Relaxed structures: I4/mmm In(101) on Fd-3m Ge(100)

5 cells of In(101) on 3 of Ge(100), with [10-1] along [001]; the film is strained by +2.7% and −1.8% in the plane and −0.4% along its normal. The learned potential PET-MAD placed the film on the substrate, for up to three pairs of terminations. DFT then relaxed up to 6 Å on each side of the interface, with the rest of the substrate held and the rest of the film rigid, and the same atoms of each slab alone.

The interface (Ge48H6In25), relaxed in r2SCAN+rVV10:
79
Lattice="4.0008 4.0008 0 -8.0016 4.0008 0 0 0 50.4" pbc="T T F"
H -2.807 2.016 7.692
H -1.188 2.007 7.697
H 1.194 2.016 7.692
H -5.189 6.008 7.697
H -2.807 6.016 7.692
H -1.188 6.008 7.697
Ge -3.996 2.009 8.637
Ge 0.005 2.009 8.637
Ge -3.996 6.01 8.637
Ge 0.003 0.008 10.014
Ge -3.997 4.009 10.014
Ge 0.003 4.009 10.014
Ge -5.998 4.005 11.423
Ge -1.997 4.005 11.423
Ge 2.004 4.005 11.423
Ge -2 2.005 12.844
Ge 2.001 2.005 12.844
Ge -2 6.005 12.844
Ge -4.001 2 14.261
Ge 0 2 14.261
Ge -4.001 6.001 14.261
Ge 0 0 15.675
Ge -4.001 4.001 15.675
Ge 0 4.001 15.675
Ge -6.001 4.001 17.09
Ge -2 4.001 17.09
Ge 2 4.001 17.09
Ge -2 2 18.504
Ge 2 2 18.504
Ge -2 6.001 18.504
Ge -4.001 2 19.919
Ge 0 2 19.919
Ge -4.001 6.001 19.919
Ge 0 0 21.333
Ge -4.001 4.001 21.333
Ge 0 4.001 21.333
Ge -6.001 4.001 22.748
Ge -2 4.001 22.748
Ge 2 4.001 22.748
Ge -2 2 24.162
Ge 2 2 24.162
Ge -2 6.001 24.162
Ge 0 2.014 25.599
Ge -4.004 2.052 25.56
Ge -3.999 5.954 25.567
Ge -4.007 7.947 26.943
Ge 0.011 4.082 26.961
Ge -3.996 3.995 27.061
Ge -6.061 3.966 28.428
Ge -1.939 4.001 28.442
Ge 2.008 3.996 28.386
Ge 1.321 1.995 29.736
Ge -1.279 1.978 29.754
Ge -2.173 5.988 29.902
In -4.34 5.595 31.549
In 1.474 4.005 31.969
In -4.605 2.549 32.08
In -1.617 3.249 32.2
In -7.332 4.5 32.259
In -4.785 6.807 34.688
In 0.03 2.142 34.761
In -5.556 3.673 34.824
In -2.426 4.56 34.835
In 0.88 5.285 34.8
In -1.141 0.621 37.509
In -3.541 3.021 37.509
In -0.341 3.821 37.509
In -5.942 5.421 37.509
In -2.741 6.222 37.509
In -1.658 2.495 40.125
In 1.543 3.295 40.125
In -7.259 4.096 40.125
In -4.059 4.896 40.125
In -0.858 5.696 40.125
In 0.216 1.972 42.824
In -5.385 3.573 42.824
In -2.184 4.373 42.824
In 1.017 5.173 42.824
In -4.585 6.773 42.824

The strained slab of I4/mmm In(101) alone (In25), relaxed in r2SCAN+rVV10:
25
Lattice="4.0008 4.0008 0 -8.0016 4.0008 0 0 0 24" pbc="T T F"
In -1.721 2.801 6.62
In 1.481 3.601 6.619
In -7.317 4.404 6.62
In -4.116 5.206 6.62
In -0.92 6.006 6.619
In 0.064 2.166 9.311
In -5.535 3.768 9.31
In -2.336 4.566 9.31
In 0.863 5.366 9.309
In -4.736 6.968 9.31
In -1.245 0.792 11.988
In -3.646 3.193 11.988
In -0.445 3.993 11.988
In -6.046 5.593 11.988
In -2.845 6.394 11.988
In -1.762 2.667 14.603
In 1.438 3.467 14.603
In -7.363 4.268 14.603
In -4.163 5.068 14.603
In -0.962 5.868 14.603
In 0.112 2.144 17.302
In -5.489 3.745 17.302
In -2.289 4.545 17.302
In 0.912 5.345 17.302
In -4.689 6.945 17.302
